Relaxed surfaces of MnSnNi2 (Fm-3m)

Miller indices refer to the conventional cell with roughly a = 6.0 Å. A slab's termination, or an adsorbate's site, needn't be the most stable one. Unless it was free, the lattice is the bulk crystal's, which may come from another functional.

A (110) slab with H added as an adsorbate (HMn8Ni16Sn8, net moment 36.2 μB), relaxed in RPBE with the first 16 atoms held:
33
Lattice="4.3285 6.1214 0 -4.3285 6.1214 0 0 0 20.7727" pbc="T T F"
Sn 0 3.061 5.592
Sn 0 9.182 5.592
Mn 0 0 5.907
Mn 0 6.121 5.907
Ni -2.164 4.479 6.094
Ni 2.164 4.479 6.094
Ni -2.164 7.763 6.094
Ni 2.164 7.763 6.094
Ni 0 1.62 7.94
Ni 0 4.501 7.94
Ni 0 7.742 7.94
Ni 0 10.622 7.94
Sn -2.164 6.121 8.088
Sn 2.164 6.121 8.088
Mn -2.164 3.061 8.169
Mn 2.164 3.061 8.169
Mn 0 0.032 10.149
Sn 0 3.061 10.135
Mn 0 6.09 10.149
Sn 0 9.182 10.206
Ni -2.171 4.664 10.331
Ni 2.171 4.664 10.331
Ni -2.157 7.579 10.331
Ni 2.157 7.579 10.331
Ni 0 7.518 12.193
Ni 0 10.846 12.193
Ni 0 1.563 12.253
Ni 0 4.559 12.253
Mn -2.131 9.182 12.413
Mn 2.131 9.182 12.413
Sn -2.164 6.121 12.648
Sn 2.164 6.121 12.648
H 0 3.061 13.112

A (110) slab with CH3 added as an adsorbate (CH3Mn8Ni16Sn8, net moment 35.5 μB), relaxed in RPBE with the first 16 atoms held:
36
Lattice="4.3285 6.1214 0 -4.3285 6.1214 0 0 0 20.7727" pbc="T T F"
Sn 0 3.061 5.592
Sn 0 9.182 5.592
Mn 0 0 5.907
Mn 0 6.121 5.907
Ni -2.164 4.479 6.094
Ni 2.164 4.479 6.094
Ni -2.164 7.763 6.094
Ni 2.164 7.763 6.094
Ni 0 1.62 7.94
Ni 0 4.501 7.94
Ni 0 7.742 7.94
Ni 0 10.622 7.94
Sn -2.164 6.121 8.088
Sn 2.164 6.121 8.088
Mn -2.164 3.061 8.169
Mn 2.164 3.061 8.169
Mn -0.002 6.122 10.107
Mn 4.327 6.121 10.107
Sn 0.023 3.061 10.199
Sn -0.025 9.182 10.197
Ni -2.165 4.651 10.294
Ni 2.162 4.661 10.349
Ni -2.167 7.582 10.349
Ni 2.163 7.591 10.294
Ni 0.01 1.41 12.179
Ni 0.01 4.712 12.179
Ni -0.026 7.532 12.177
Ni -0.026 10.832 12.177
Mn 2.16 9.182 12.341
Sn -2.174 6.077 12.63
Sn 2.154 6.166 12.63
Mn -2.153 9.182 12.604
C -2.083 9.182 14.66
H 1.205 3.061 15.02
H 2.762 3.955 15.033
H -1.566 8.288 15.033

A (110) slab with CH3 added as an adsorbate (CH3Mn8Ni16Sn8, net moment 35.9 μB), relaxed in RPBE with the first 16 atoms held:
36
Lattice="4.3285 6.1214 0 -4.3285 6.1214 0 0 0 20.7727" pbc="T T F"
Sn 0 3.061 5.592
Sn 0 9.182 5.592
Mn 0 0 5.907
Mn 0 6.121 5.907
Ni -2.164 4.479 6.094
Ni 2.164 4.479 6.094
Ni -2.164 7.763 6.094
Ni 2.164 7.763 6.094
Ni 0 1.62 7.94
Ni 0 4.501 7.94
Ni 0 7.742 7.94
Ni 0 10.622 7.94
Sn -2.164 6.121 8.088
Sn 2.164 6.121 8.088
Mn -2.164 3.061 8.169
Mn 2.164 3.061 8.169
Mn -0.024 0.062 10.174
Sn -0.026 3.061 10.157
Mn -0.024 6.06 10.174
Sn -0.008 9.182 10.191
Ni -2.206 4.67 10.325
Ni 2.153 4.655 10.311
Ni -2.176 7.588 10.311
Ni 2.122 7.573 10.325
Ni -0.037 7.523 12.187
Ni -0.037 10.841 12.186
Ni -0.065 1.633 12.318
Ni -0.065 4.489 12.318
Mn -2.089 9.182 12.352
Mn 2.063 9.182 12.404
Sn 2.105 6.089 12.603
Sn -2.224 6.154 12.603
C -0.575 3.061 13.982
H -0.029 2.182 14.385
H -0.03 3.941 14.385
H -1.55 3.061 14.518
